Relaxed crystal structures

CsMoCl3 (Cmcm), relaxed in r2SCAN+U+rVV10:
{"group": "Cmcm", "cell": {"a": 7.058, "b": 13.275, "c": 6.299}, "sites": [["Cs", "4c", 0, 0.3183, 0.25], ["Mo", "4a", 0, 0, 0], ["Cl", "4c", 0, 0.8107, 0.25], ["Cl", "8g", 0.2486, 0.0686, 0.25]]}

K3MoCl5 (Cmcm), relaxed in r2SCAN+U+rVV10:
{"group": "Cmcm", "cell": {"a": 14.969, "b": 8.901, "c": 7.209}, "sites": [["K", "4c", 0, 0.5854, 0.25], ["K", "8g", 0.2095, 0.2211, 0.25], ["Mo", "4a", 0, 0, 0], ["Cl", "4c", 0, 0.2495, 0.25], ["Cl", "8g", 0.1097, 0.9048, 0.25], ["Cl", "8e", 0.3267, 0, 0]]}
